Relaxed structures: amorphous SiO2/HfO2 with an oxide layer of 75% Cs and 25% Sm

Each slab has the added oxide between SiO2 below and HfO2 above. Learned potentials melted, quenched and relaxed it. DFT then relaxed only its middle, for up to 12 steps.

A slab (Cs6Hf24O102Si24Sm2), relaxed in r2SCAN:
158
Lattice="10.5 0 0 0 10.5 0 0 0 30" pbc="T T F"
O 8.064 9.692 5.061
O 6.904 7.275 5.302
O 8.141 2.042 5.502
O 1.685 6.778 5.572
O 9.667 7.594 5.576
O 1.143 9.414 5.566
O 4.306 6.373 5.698
Si 8.178 8.204 5.766
O 1.596 1.596 5.88
O 2.412 4.269 5.94
Si 8.206 0.493 6.056
Si 0.683 7.931 6.1
Si 2.838 5.842 6.225
O 10.346 3.455 6.254
Si 0.858 0.258 6.447
Si 5.647 7.048 6.354
Si 1.409 3.101 6.513
O 9.749 0.4 6.57
Si 8.802 3.103 6.579
O 8.108 4.556 6.753
O 5.395 8.51 7.083
O 6.993 0.261 7.15
O 7.948 8.412 7.386
O 6.148 6.028 7.502
O 0.767 7.976 7.73
O 2.857 6.079 7.819
Si 6.639 9.309 7.819
O 8.52 2.298 7.975
O 1.36 10.481 7.97
O 1.627 2.932 8.1
Si 7.375 5.182 8.071
O 8.529 6.056 8.848
Si 0.899 9.18 8.821
O 6.852 3.969 9.005
Si 2.211 6.679 9.227
Si 8.126 2.956 9.386
O 6.533 9.255 9.415
O 0.74 5.946 9.475
O 1.993 8.294 9.618
Si 1.685 2.476 9.652
O 9.405 3.884 9.819
O 10.229 9.658 9.809
Si 9.706 5.494 9.851
O 2.903 1.451 10.027
O 0.318 1.711 10.089
O 3.493 6.634 10.287
O 7.645 1.875 10.434
O 1.908 3.814 10.567
O 3.818 9.587 10.822
Si 0.033 0.336 10.915
Si 6.754 8.87 10.994
Si 3.864 7.986 11.219
Si 2.97 0.379 11.264
O 8.162 8.137 11.305
O 9.351 5.862 11.37
O 5.505 7.877 11.443
O 1.434 10.477 11.655
O 6.768 10.275 11.8
O 9.303 0.502 11.923
Si 7.735 1.1 11.891
Si 2.189 4.151 12.127
Cs 6.396 4.871 12.185
Si 9.138 7.218 12.293
O 0.186 7.791 12.421
O 2.928 7.831 12.528
O 3.625 1.074 12.576
O 3.752 3.804 12.574
O 1.617 5.563 12.584
O 7.442 2.029 13.101
O 1.654 2.866 13.054
Si 1.538 7.157 13.146
Si 3.241 2.421 13.404
O 8.433 6.871 13.649
Cs 9.536 3.702 14.093
O 1.553 7.272 14.707
O 3.635 2.34 14.92
Cs 8.596 9.864 14.914
O 7.453 3.35 16.039
Cs 2.918 9.524 16.228
Sm 5.204 2.799 16.498
Cs 2.493 5.294 16.531
Cs 7.797 6.275 16.467
O 9.67 1.225 16.852
O 5.3 4.802 17.245
O 6.396 1.089 17.328
Hf 8.112 2.236 17.425
O 4.303 2.599 18.717
O 9.363 3.222 18.801
Sm 0.279 1.011 18.897
O 1.539 3.076 19.002
O 9.531 6.316 19.039
O 9.5 9.518 18.96
O 1.615 9.566 18.965
O 4.325 9.773 18.977
O 6.829 2.916 19.071
O 1.515 6.295 19.099
O 6.765 6.431 19.135
O 4.258 6.517 19.057
Hf 5.483 4.744 19.221
O 6.8 9.717 19.215
Hf 5.57 0.976 19.347
Hf 0.219 8.022 19.527
Hf 0.241 4.629 19.552
Hf 5.472 8.116 19.604
O 9.209 1.149 20.492
Hf 2.906 2.764 20.488
Hf 8.138 2.9 20.647
O 3.997 4.525 20.596
Hf 2.911 6.342 20.607
Hf 8.146 6.326 20.645
Hf 8.238 9.816 20.588
Hf 2.88 9.859 20.564
O 4.069 1.073 20.76
O 1.576 1.066 20.962
O 6.767 1.128 21.036
O 6.775 4.621 21.022
O 9.334 4.582 20.984
O 9.328 8.036 20.988
O 4.042 8.132 20.988
O 1.538 4.611 21.104
O 6.805 8.041 21.131
O 1.531 8.063 21.079
O 2.69 2.839 22.73
O 7.946 2.836 22.738
O 2.695 6.335 22.73
O 7.946 6.329 22.735
O 2.69 9.832 22.729
O 7.94 9.838 22.736
O 0.166 2.839 22.934
O 5.416 2.835 22.923
O 0.167 6.339 22.926
O 5.418 6.335 22.931
O 0.16 9.835 22.921
O 5.414 9.838 22.932
Hf 1.276 1.085 23.21
Hf 6.531 1.087 23.221
Hf 1.281 4.589 23.215
Hf 6.533 4.584 23.218
Hf 1.28 8.089 23.211
Hf 6.528 8.086 23.218
Hf 3.943 2.835 24.314
Hf 9.194 2.836 24.324
Hf 3.942 6.334 24.317
Hf 9.196 6.335 24.319
Hf 3.94 9.835 24.316
Hf 9.194 9.835 24.318
O 2.643 1.085 24.682
O 5.085 1.09 24.742
O 7.896 1.089 24.697
O 10.338 1.081 24.738
O 2.645 4.59 24.692
O 5.087 4.581 24.737
O 7.897 4.585 24.696
O 10.34 4.59 24.743
O 2.647 8.087 24.686
O 5.088 8.085 24.742
O 7.899 8.085 24.688
O 10.341 8.088 24.739

A slab (Cs6Hf24O102Si24Sm2), relaxed in r2SCAN:
158
Lattice="10.5 0 0 0 10.5 0 0 0 30" pbc="T T F"
O 3.106 8.949 5.115
O 0.48 10.253 5.144
O 5.95 8.423 5.266
O 4.925 0.256 5.596
O 8.492 9.428 5.703
O 8.967 1.576 5.845
Si 4.584 9.181 5.793
Si 1.683 9.349 5.838
O 7.892 6.78 5.941
Si 9.61 0.079 6.023
Si 7.364 8.308 6.111
O 0.907 7.991 6.232
O 6.48 2.259 6.359
O 8.209 4.13 6.535
O 10.202 5.732 6.654
Si 5.309 1.259 6.8
Si 8.014 2.541 6.767
Si 8.597 5.654 6.885
O 3.987 2.076 7.168
O 2.145 10.183 7.15
Si 0.682 6.831 7.31
O 4.511 8.769 7.387
O 10.131 0.107 7.58
O 2.105 6.207 7.682
O 7.072 8.589 7.694
Si 1.116 0.447 8.143
O 5.833 0.377 8.063
O 1.533 2.036 8.128
O 8.243 2.182 8.339
Si 5.747 9.278 8.333
Si 3.064 2.583 8.367
O 3.358 4.165 8.434
O 8.265 6.064 8.435
O 0.012 7.313 8.715
Si 2.675 5.5 9.001
Si 9.249 6.714 9.523
O 1.209 10.235 9.553
O 3.61 1.919 9.764
Si 8.751 2.37 9.908
O 10.332 2.743 9.945
O 1.515 4.819 9.95
O 5.542 9.023 9.893
O 3.437 6.526 9.995
O 8.56 7.907 10.362
O 9.551 5.525 10.52
O 8.583 0.873 10.614
O 8.089 3.566 10.822
Si 0.782 3.701 10.862
Si 1.434 9.743 11.054
O 1.628 8.151 11.19
Si 3.074 1.669 11.279
Cs 5.407 4.617 11.4
O 1.9 2.724 11.54
Si 2.901 7.136 11.492
Si 5.403 8.884 11.494
O 2.708 0.122 11.557
Si 8.941 4.751 11.9
Si 8.09 7.797 11.91
O 4.015 8.249 11.932
O 0.198 10.25 11.927
Si 9.153 0.187 11.992
O 6.468 7.764 12.001
O 10.48 4.168 12.197
O 5.634 10.275 12.273
O 4.209 2.01 12.366
O 8.452 9.284 12.514
O 2.802 6.023 12.596
O 8.519 6.356 12.559
O 9.098 1.353 13.107
O 6.568 2.085 13.127
Si 5.297 1.084 13.193
O 8.245 4.017 13.274
Si 8.05 2.454 13.722
O 4.806 0.753 14.663
Cs 1.572 4.478 14.653
Cs 4.454 8.148 15.22
O 8.081 2.303 15.293
Cs 5.819 4.313 15.528
Cs 0.92 1.126 16.079
Cs 9.23 6.616 16.326
Sm 4.468 1.02 16.945
Sm 7.99 0.853 17.015
O 3.304 3.122 16.962
O 9.601 9.658 17.035
O 10.264 3.957 17.059
O 6.25 9.917 17.147
O 3.029 9.797 17.188
O 6.234 2.467 17.666
O 8.975 2.041 18.673
Hf 2.949 3.999 18.675
O 4.772 5.192 18.713
O 1.388 5.318 18.763
O 4.556 7.987 18.778
O 1.116 0.053 18.944
Hf 10.068 3.794 18.898
Hf 9.943 9.254 18.897
O 8.055 4.749 18.982
O 4.635 0.07 19.067
O 1.107 8.013 19.123
Hf 2.82 9.244 19.096
Hf 6.195 9.231 19.095
O 8.052 10.19 19.132
Hf 6.22 3.756 19.192
O 8.946 7.522 19.202
O 1.45 2.767 19.31
O 4.264 2.857 19.73
O 6.512 7.561 20.318
Hf 8.114 6.221 20.421
Hf 1.393 6.425 20.427
Hf 4.679 6.551 20.353
Hf 1.02 1.246 20.538
Hf 8.348 1.233 20.494
Hf 4.835 1.226 20.644
O 6.636 2.339 20.558
O 3.016 7.718 20.706
O 10.021 5.395 20.838
O 2.91 0.188 20.909
O 9.913 2.448 20.916
O 6.326 5.097 20.945
O 2.988 5.151 20.867
O 9.952 10.306 20.915
O 6.346 10.315 20.973
O 1.19 1.057 22.611
O 4.691 1.057 22.615
O 8.191 1.058 22.614
O 1.192 6.309 22.62
O 4.691 6.305 22.618
O 8.194 6.309 22.617
O 1.194 3.782 22.81
O 4.693 3.778 22.811
O 8.194 3.782 22.815
O 1.194 9.03 22.813
O 4.694 9.028 22.809
O 8.193 9.03 22.811
Hf 2.944 4.895 23.1
Hf 6.444 4.894 23.099
Hf 9.944 4.897 23.102
Hf 2.945 10.143 23.095
Hf 6.445 10.145 23.098
Hf 9.942 10.145 23.096
Hf 1.194 2.307 24.197
Hf 4.693 2.306 24.201
Hf 8.193 2.307 24.201
Hf 1.192 7.559 24.205
Hf 4.693 7.557 24.201
Hf 8.193 7.558 24.202
O 2.943 1.011 24.566
O 6.444 1.011 24.572
O 9.943 1.012 24.568
O 2.943 3.453 24.625
O 6.442 3.452 24.627
O 9.946 3.452 24.624
O 2.945 6.262 24.573
O 6.444 6.262 24.571
O 9.942 6.263 24.576
O 2.944 8.704 24.625
O 6.441 8.703 24.626
O 9.943 8.705 24.624

A slab (Cs6Hf24O102Si24Sm2), relaxed in r2SCAN:
158
Lattice="10.5 0 0 0 10.5 0 0 0 30" pbc="T T F"
O 5.563 3.87 5.111
O 8.309 4.967 5.125
O 2.836 3.386 5.345
O 0.028 6.51 5.384
O 0.514 9.245 5.5
O 0.252 3.848 5.608
O 1.137 1.319 5.802
Si 7.028 4.199 5.812
Si 9.777 5.136 5.847
O 6.629 0.207 6.005
O 9.182 0.542 6.024
O 7.637 2.713 6.021
Si 4.324 3.213 5.987
O 4.456 1.588 6.115
Si 1.472 2.885 6.081
Si 0.607 7.782 6.214
O 4.326 9.26 6.164
Si 0.201 0.11 6.335
Si 7.81 1.194 6.52
O 2.194 7.564 6.533
Si 5.103 0.162 6.557
O 6.644 5.121 7.108
Si 3.623 8.075 7.103
O 4.559 6.758 7.317
O 4.365 4.037 7.409
O 9.522 5.233 7.434
O 10.154 7.907 7.538
O 1.792 2.909 7.673
Si 5.218 5.362 7.876
O 0.399 10.289 7.957
O 7.838 1.337 8.122
O 5.194 0.178 8.165
O 3.38 8.829 8.529
Si 10.381 8.952 8.77
Si 9.493 5.023 9.008
Si 1.067 3.041 9.099
O 10.269 2.044 9.191
Si 8.642 2.221 9.205
O 0.495 4.519 9.19
O 8.411 3.824 9.322
Si 4.43 9.81 9.327
O 5.503 5.363 9.474
O 8.993 9.465 9.51
O 0.711 8.145 9.928
O 9.434 6.237 10.059
O 5.329 8.75 10.183
O 5.905 2.853 10.342
O 3.852 0.406 10.388
O 8.024 1.394 10.448
O 2.067 3.1 10.361
Si 8.459 10.345 10.75
Si 5.37 4.36 10.757
Si 0.204 6.903 10.936
O 1.426 5.784 11.209
O 3.871 4.668 11.299
Si 2.275 4.383 11.392
O 7.198 9.769 11.563
Si 5.816 8.856 11.745
O 9.594 0.07 11.867
Si 6.565 2.577 11.904
Si 4.088 0.668 11.998
O 6.328 4.244 12.143
O 10.115 7.419 12.317
O 5.322 1.662 12.463
O 4.64 9.716 12.525
O 2.69 1.171 12.634
O 6.337 7.661 12.627
O 7.94 2.192 12.767
O 1.929 3.759 12.846
Si 9.215 1.11 13.12
O 0.102 1.962 13.254
Si 1.74 2.243 13.506
Sm 8.423 8.391 13.501
O 8.836 0.117 14.298
Cs 9.82 4.734 14.348
Cs 5.646 5.688 14.889
O 2.063 2.168 15.023
O 8.307 7.078 15.098
Cs 1.456 9.678 15.15
Cs 4.712 1.598 16.431
Cs 10.026 1.808 16.831
Cs 2.271 6.766 17.029
O 3.268 9.602 17.197
O 6.911 4.886 17.294
Sm 8.663 6.641 17.315
O 10.176 4.945 17.394
O 10.224 8.511 17.622
O 1.334 0.382 19.047
O 8.509 2.993 18.986
O 4.78 3.082 19.047
O 7.725 7.966 18.972
O 5.128 0.388 19.123
O 1.588 3.088 19.115
Hf 6.703 4.306 19.148
Hf 3.248 9.788 19.084
O 4.844 5.57 19.226
O 8.469 0.083 19.277
Hf 10.215 4.322 19.338
O 1.512 5.573 19.341
Hf 10.321 9.501 19.303
O 8.476 5.516 19.368
O 4.73 8.415 19.609
Hf 3.199 4.263 19.707
O 1.887 8.39 19.697
Hf 6.601 9.487 19.729
Hf 8.485 1.696 20.629
Hf 1.421 1.675 20.692
Hf 4.981 1.751 20.683
O 6.717 2.813 20.744
O 10.028 8.051 20.673
O 10.209 2.83 20.843
Hf 5.057 6.828 20.772
Hf 1.273 6.872 20.811
Hf 8.318 6.943 20.77
O 3.201 0.384 21.055
O 3.227 2.95 21.148
O 6.658 5.565 21.125
O 10.273 0.331 21.178
O 6.681 0.353 21.226
O 10.179 5.575 21.199
O 3.201 5.854 21.219
O 6.694 8.146 21.246
O 1.438 1.519 22.853
O 4.942 1.516 22.852
O 8.441 1.52 22.853
O 1.447 6.769 22.866
O 4.946 6.768 22.866
O 8.448 6.774 22.872
O 1.446 9.489 23.05
O 1.442 4.242 23.057
O 4.945 4.242 23.055
O 8.444 4.246 23.061
O 4.944 9.487 23.05
O 8.445 9.492 23.058
Hf 3.195 0.106 23.332
Hf 6.693 0.105 23.336
Hf 10.196 0.108 23.334
Hf 3.194 5.357 23.346
Hf 6.694 5.36 23.351
Hf 10.195 5.36 23.354
Hf 1.441 2.767 24.441
Hf 4.942 2.767 24.439
Hf 8.441 2.767 24.442
Hf 1.448 8.023 24.448
Hf 4.945 8.021 24.449
Hf 8.447 8.024 24.454
O 3.192 1.474 24.804
O 6.691 1.473 24.809
O 10.19 1.473 24.809
O 3.197 6.726 24.821
O 6.695 6.726 24.826
O 10.202 6.727 24.829
O 3.192 3.915 24.87
O 6.691 3.915 24.874
O 10.192 3.914 24.875
O 3.196 9.171 24.869
O 6.693 9.169 24.87
O 10.199 9.17 24.868

A slab (Cs6Hf24O102Si24Sm2), relaxed in r2SCAN:
158
Lattice="10.5 0 0 0 10.5 0 0 0 30" pbc="T T F"
O 8.124 0.929 5.176
O 7.974 6.078 5.32
O 0.269 1.223 5.448
O 9.106 3.44 5.376
O 7.489 8.835 5.393
O 5.513 0.102 5.489
Si 9.298 1.867 5.814
Si 7.098 10.354 5.837
O 2.879 0.58 5.988
O 4.642 2.486 6.081
Si 8.251 4.642 6.098
O 5.643 7.14 6.113
Si 7.268 7.373 6.073
O 6.774 4.021 6.298
O 4.247 4.987 6.335
O 1.047 9.253 6.252
Si 1.318 0.357 6.368
Si 4.408 0.924 6.372
O 2.831 7.26 6.432
Si 5.257 3.793 6.767
Si 4.265 6.544 6.755
Si 1.547 7.996 7.159
O 7.22 0.104 7.449
O 9.171 1.807 7.434
O 0.276 7.023 7.441
O 9.016 5.047 7.487
O 8.074 7.434 7.507
O 1.049 0.831 7.905
O 4.71 0.629 7.962
Si 9.333 6.546 8.061
O 5.75 8.758 8.266
O 5.366 3.629 8.38
O 4.401 6.579 8.377
Si 6.03 10.327 8.503
Si 10.263 1.562 8.586
O 2.059 8.61 8.566
O 2.837 3.448 8.939
O 0.221 2.942 9.28
Si 5.045 7.745 9.313
O 9.554 0.587 9.615
Si 4.389 3.586 9.669
O 9.356 6.792 9.653
O 6.226 0.107 10.044
Si 1.654 3.082 10.026
Si 2.416 8.357 10.118
O 4.023 8.626 10.224
O 6.046 7.107 10.4
O 2.29 6.797 10.497
O 5.321 2.531 10.601
O 4.05 4.775 10.737
O 1.906 1.706 10.877
O 1.697 9.532 10.946
O 1.484 4.328 11.032
O 8.7 9.146 11.026
Si 9.068 0.214 11.092
Si 9.308 7.592 11.12
Si 6.177 1.239 11.196
Si 2.638 5.477 11.401
O 7.842 1.266 11.5
Cs 8.92 4.1 11.748
Si 1.466 0.396 11.796
O 8.074 6.804 11.88
Si 6.518 7.161 11.932
O 0.095 7.436 11.958
O 10.332 0.546 12.085
O 5.519 0.864 12.58
O 6.232 8.461 12.935
O 2.701 5.641 12.951
O 5.785 6.142 12.993
O 2.309 0.319 13.145
Cs 4.641 3.569 13.694
Sm 4.295 9.974 13.76
Si 5.87 7.3 14.221
Cs 0.948 7.43 14.449
O 7.597 3.864 14.571
Cs 0.939 3.466 14.709
Cs 7.84 0.848 14.847
O 4.532 7.937 14.793
O 7.183 6.998 15.097
O 4.701 0.372 15.733
Hf 7.479 5.119 15.919
O 10.39 1.03 16.015
O 5.412 5.398 16.165
O 9.389 5.076 16.647
O 2.859 4.555 16.734
Si 4.403 4.621 17.093
O 4.974 3.104 17.376
Cs 3.266 7.856 17.418
Hf 4.477 1.12 17.482
O 2.483 1.728 17.464
Hf 0.643 1.006 17.676
O 7.322 4.062 17.875
Hf 9.266 4.452 18.475
O 0.598 9.7 18.484
O 6.358 1.161 18.601
O 4.373 5.185 18.7
O 10.249 2.524 18.766
O 0.681 5.169 18.809
O 3.929 10.265 18.826
Sm 2.383 3.632 18.895
Hf 6.247 3.176 19.301
O 8.403 6.005 19.397
O 7.798 9.043 19.593
O 4.321 2.435 19.796
O 1.822 7.532 20.089
Hf 7.434 0.382 20.184
O 7.899 2.425 20.208
Hf 0.652 9.136 20.328
O 1.693 1.965 20.402
Hf 3.854 0.663 20.554
Hf 4.425 5.9 20.599
Hf 0.619 6.038 20.58
O 5.717 7.317 20.585
Hf 7.744 7.366 20.569
O 9.56 0.202 20.881
Hf 10.348 2.208 20.882
O 9.812 7.672 20.934
O 9.84 4.269 21.003
O 5.786 4.537 20.983
O 2.442 4.988 21.003
O 2.302 9.979 21.139
O 5.735 10.4 21.089
O 0.635 0.835 22.708
O 4.135 0.842 22.705
O 7.635 0.842 22.707
O 0.639 6.085 22.712
O 4.136 6.093 22.709
O 7.635 6.095 22.712
O 0.637 3.559 22.902
O 4.136 3.567 22.905
O 7.639 3.568 22.9
O 0.636 8.809 22.893
O 4.137 8.816 22.907
O 7.635 8.816 22.905
Hf 2.386 4.681 23.195
Hf 5.887 4.685 23.19
Hf 9.389 4.683 23.194
Hf 2.385 9.929 23.186
Hf 5.885 9.933 23.192
Hf 9.386 9.931 23.187
Hf 0.635 2.092 24.293
Hf 4.135 2.094 24.291
Hf 7.636 2.098 24.289
Hf 0.636 7.346 24.291
Hf 4.135 7.344 24.296
Hf 7.635 7.348 24.296
O 2.384 0.799 24.658
O 5.883 0.804 24.661
O 9.385 0.802 24.66
O 2.384 3.241 24.723
O 5.888 3.245 24.715
O 9.386 3.244 24.72
O 2.388 6.052 24.666
O 5.884 6.054 24.664
O 9.386 6.054 24.665
O 2.381 8.494 24.717
O 5.886 8.496 24.724
O 9.389 8.496 24.716

A slab (Cs6Hf24O102Si24Sm2), relaxed in r2SCAN:
158
Lattice="10.5 0 0 0 10.5 0 0 0 30" pbc="T T F"
O 7.371 4.934 5.219
O 4.651 5.591 5.191
O 2.756 3.813 5.427
O 6.246 7.569 5.406
O 1.428 1.684 5.467
O 9.384 2.866 5.461
O 9.777 0.232 5.731
Si 6.162 5.963 5.708
O 4.251 1.66 5.893
Si 10.389 1.69 6.035
Si 8.045 3.649 6.048
Si 3.29 5.213 6.01
O 2.093 6.323 6.022
O 6.211 10.37 6.032
Si 2.782 2.344 6.115
O 6.855 2.518 6.071
O 8.3 8.687 6.179
O 0.492 8.458 6.369
Si 6.706 8.83 6.352
Si 5.757 1.38 6.506
Si 9.676 9.382 6.615
Si 1.117 7.121 7.061
O 6.214 5.723 7.314
O 8.59 4.231 7.488
O 3.717 4.89 7.54
O 10.267 6.33 7.547
O 10.495 1.789 7.667
O 2.528 2.356 7.734
O 6.161 8.542 7.849
O 5.701 1.542 8.119
O 9.468 9.701 8.185
Si 9.78 4.975 8.313
Si 5.046 5.304 8.346
O 2.06 7.514 8.332
O 0.676 4.146 8.351
Si 1.121 2.605 8.508
O 5.494 4.046 9.221
O 4.901 6.644 9.273
Si 5.543 8.158 9.279
Si 5.495 2.437 9.45
O 4.404 9.288 9.613
O 9.123 5.286 9.741
Si 9.711 9.312 9.74
Si 1.599 7.735 9.88
O 0.82 9.153 9.915
O 1.395 2.029 9.988
O 4.055 2.112 10.119
O 9.117 7.873 10.164
O 0.782 6.477 10.434
O 6.687 2.151 10.457
O 6.506 8.243 10.586
O 9.214 10.485 10.731
Si 2.729 1.653 10.842
Si 9.662 6.438 10.799
O 2.746 7.928 11.008
Si 3.677 9.247 11.065
O 2.841 0.106 11.297
O 6.603 0.071 11.928
Si 6.696 1.708 12.049
Si 6.302 9.011 12.036
Si 9.232 0.566 12.247
O 2.477 2.482 12.253
Cs 6.632 5.283 12.314
O 9.352 6.093 12.275
O 4.675 8.929 12.296
O 8.312 1.879 12.418
O 0.288 1.109 12.48
O 5.679 2.495 12.915
Si 1.211 2.167 13.177
O 7.157 8.261 13.153
Cs 2.923 5.415 13.312
O 9.06 9.989 13.401
Cs 1.307 8.779 14.137
Si 8.043 9.029 14.372
O 1.072 2.783 14.558
Cs 9.367 4.808 14.932
O 9.131 8.154 15.146
O 7.052 9.944 15.218
O 1.414 6.397 15.432
Cs 4.204 2.241 15.564
O 4.143 5.348 15.966
O 6.459 7.048 15.971
O 6.994 3.654 16.402
Cs 10.028 0.753 16.576
Hf 5.965 5.418 16.924
Hf 2.659 6.415 16.87
O 3.564 8.36 16.899
Sm 5.971 8.968 17.006
Sm 9.525 7.358 17.272
O 5.511 0.826 17.94
O 7.958 5.879 17.96
O 1.202 7.83 17.983
O 8.13 8.958 17.956
Hf 6.814 2.5 18.054
O 5.12 3.709 18.095
O 1.706 5.254 18.222
O 1.767 0.277 18.35
O 4.905 6.239 18.521
O 8.234 1.115 18.587
Hf 2.703 9.004 18.652
O 4.83 9.006 19.171
O 8.128 3.602 19.313
O 9.603 7.359 19.654
Hf 5 0.541 19.914
O 3.452 2.193 19.918
O 0.104 2.378 19.911
Hf 8.24 5.653 19.914
Hf 8.362 9.006 19.908
Hf 4.685 3.834 19.973
Hf 1.338 6.092 19.965
Hf 1.696 1.273 20.063
O 6.092 2.29 20.102
O 2.845 7.52 20.071
Hf 4.99 7.189 20.208
O 6.98 7.502 20.211
Hf 8.769 1.913 20.262
O 3.048 4.945 20.595
O 6.292 5.047 20.599
O 10.131 5.052 20.593
O 3.062 10.217 20.557
O 6.729 10.194 20.613
O 9.85 10.298 20.559
O 1.325 1.014 22.209
O 4.819 1.012 22.203
O 8.328 1.016 22.201
O 1.325 6.263 22.205
O 4.823 6.263 22.205
O 8.326 6.266 22.202
O 1.323 3.74 22.398
O 4.82 3.742 22.394
O 8.322 3.744 22.395
O 1.326 8.989 22.396
O 4.822 8.992 22.401
O 8.325 8.995 22.397
Hf 3.072 4.861 22.69
Hf 6.572 4.861 22.688
Hf 10.072 4.86 22.688
Hf 3.073 10.11 22.694
Hf 6.573 10.109 22.688
Hf 10.076 10.111 22.689
Hf 1.323 2.276 23.79
Hf 4.821 2.275 23.784
Hf 8.323 2.274 23.783
Hf 1.323 7.525 23.788
Hf 4.823 7.524 23.789
Hf 8.324 7.527 23.785
O 3.074 0.987 24.163
O 6.574 0.985 24.154
O 10.073 0.986 24.16
O 3.073 3.428 24.216
O 6.57 3.425 24.21
O 10.07 3.427 24.214
O 3.073 6.236 24.16
O 6.574 6.236 24.157
O 10.074 6.237 24.157
O 3.072 8.677 24.221
O 6.573 8.677 24.213
O 10.074 8.679 24.214

A slab (Cs6Hf24O102Si24Sm2), relaxed in r2SCAN:
158
Lattice="10.5 0 0 0 10.5 0 0 0 31" pbc="T T F"
O 0.847 8.879 5.491
O 0.932 1.259 5.707
O 0.265 6.257 5.818
O 2.784 7.264 5.834
Si 1.23 7.497 6.261
Si 0.783 10.255 6.342
O 1.045 3.868 6.412
O 5.348 8.243 6.444
O 8.918 4.305 6.48
O 4.71 5.647 6.571
Si 10.377 4.962 6.725
Si 4.135 7.156 6.69
Si 1.398 2.364 6.836
O 9.794 10.191 6.939
O 8.168 1.87 7.062
O 2.973 2.084 7.138
O 4.761 0.127 7.228
O 6.418 3.913 7.258
Si 7.937 3.423 7.435
O 7.31 9.97 7.443
O 2.071 10.156 7.361
Si 5.804 9.42 7.512
Si 8.584 0.428 7.686
Si 3.33 0.616 7.767
Si 5.347 4.935 7.887
O 1.03 7.616 7.891
O 0.608 2.029 8.217
O 3.703 7.353 8.249
O 10.328 5.417 8.287
O 4.253 4.157 8.796
O 5.888 6.121 8.909
O 8.192 3.64 9.009
O 5.713 8.797 9.015
Si 0.256 6.779 9.056
O 9.165 0.664 9.207
Si 4.938 7.411 9.306
O 3.46 0.611 9.374
Si 0.001 1.534 9.651
O 9.478 7.357 9.842
O 1.472 6.562 10.118
Si 3.887 3.858 10.353
O 1.136 0.751 10.534
O 10.088 2.84 10.546
Si 8.657 3.616 10.532
O 2.766 2.722 10.624
Si 2.737 1.089 10.709
O 4.106 7.431 10.712
O 5.267 3.296 10.925
O 8.583 5.147 11.025
Si 2.735 6.624 11.124
O 3.291 5.098 11.229
Si 8.861 6.726 11.225
O 7.734 2.737 11.526
O 7.576 7.628 11.633
O 3.579 0.497 11.96
Si 6.26 3.001 12.153
O 10.035 6.655 12.351
O 2.091 7.296 12.492
O 10.478 9.247 12.472
O 5.795 9.462 12.775
O 5.78 1.659 12.907
Si 0.572 7.777 12.901
O 6.343 4.358 13.001
Si 6.92 8.28 13.009
Si 4.825 0.305 13.115
Cs 2.67 3.03 13.794
O 6.285 7.001 13.786
O 8.172 8.869 13.876
Si 9.743 9.419 13.995
Si 5.974 5.414 14.219
O 4.183 0.321 14.549
O 0.22 8.052 14.492
Cs 9.257 3.14 14.737
O 4.446 5.278 14.653
O 9.829 0.237 14.804
O 6.911 4.958 15.449
Cs 3.735 8.158 15.699
O 3.215 3.154 16.456
Cs 1.421 5.295 16.655
Sm 5.056 4.402 16.812
Cs 7.699 7.369 16.879
Cs 7.715 0.739 17.017
Sm 3.498 1.219 17.381
O 10.315 3.044 17.498
O 4.978 6.385 17.679
O 5.007 10.04 17.656
O 5.456 2.446 17.918
O 1.638 0.512 19.08
Hf 10.331 3.156 19.369
O 6.346 4.671 19.434
O 1.098 4.889 19.406
O 6.379 8.079 19.417
O 9.398 1.117 19.508
O 3.816 4.56 19.455
O 9.082 4.857 19.477
O 1.129 8.086 19.485
O 3.802 8.078 19.51
O 9.15 8.176 19.479
O 4.135 1.15 19.649
Hf 5.062 9.667 19.56
Hf 5.135 6.394 19.663
Hf 5.136 3.008 19.811
Hf 0.115 9.864 19.846
Hf 10.431 6.467 20.012
O 6.775 10.222 20.606
O 1.438 2.756 20.711
Hf 7.744 8.203 20.939
Hf 2.576 1.072 20.96
O 6.738 2.702 20.961
Hf 2.477 4.602 20.978
Hf 7.737 4.677 20.977
Hf 8.101 1.187 21.076
Hf 2.538 8.095 21.059
O 6.662 6.426 21.207
O 9.188 2.997 21.431
O 3.864 6.346 21.425
O 1.341 6.382 21.419
O 3.907 9.816 21.441
O 1.344 9.902 21.385
O 3.852 2.923 21.505
O 9.119 6.455 21.516
O 9.184 9.872 21.49
O 2.738 1.153 23.134
O 7.985 1.151 23.131
O 2.733 4.645 23.136
O 7.982 4.645 23.138
O 2.736 8.144 23.137
O 7.985 8.142 23.136
O 0.011 1.148 23.331
O 5.262 1.146 23.326
O 0.008 4.647 23.339
O 5.259 4.646 23.333
O 0.011 8.144 23.334
O 5.261 8.145 23.331
Hf 4.145 2.896 23.619
Hf 9.395 2.896 23.623
Hf 4.146 6.394 23.62
Hf 9.396 6.396 23.626
Hf 4.149 9.897 23.62
Hf 9.399 9.896 23.618
Hf 1.483 1.147 24.718
Hf 6.733 1.147 24.715
Hf 1.482 4.645 24.723
Hf 6.731 4.645 24.721
Hf 1.481 8.145 24.721
Hf 6.731 8.144 24.719
O 2.774 2.896 25.093
O 5.583 2.895 25.144
O 8.024 2.895 25.095
O 2.773 6.395 25.091
O 5.583 6.396 25.147
O 8.023 6.396 25.096
O 0.336 9.897 25.144
O 2.776 9.898 25.09
O 5.585 9.898 25.144
O 8.024 9.899 25.085
O 0.333 2.894 25.15
O 0.333 6.398 25.154
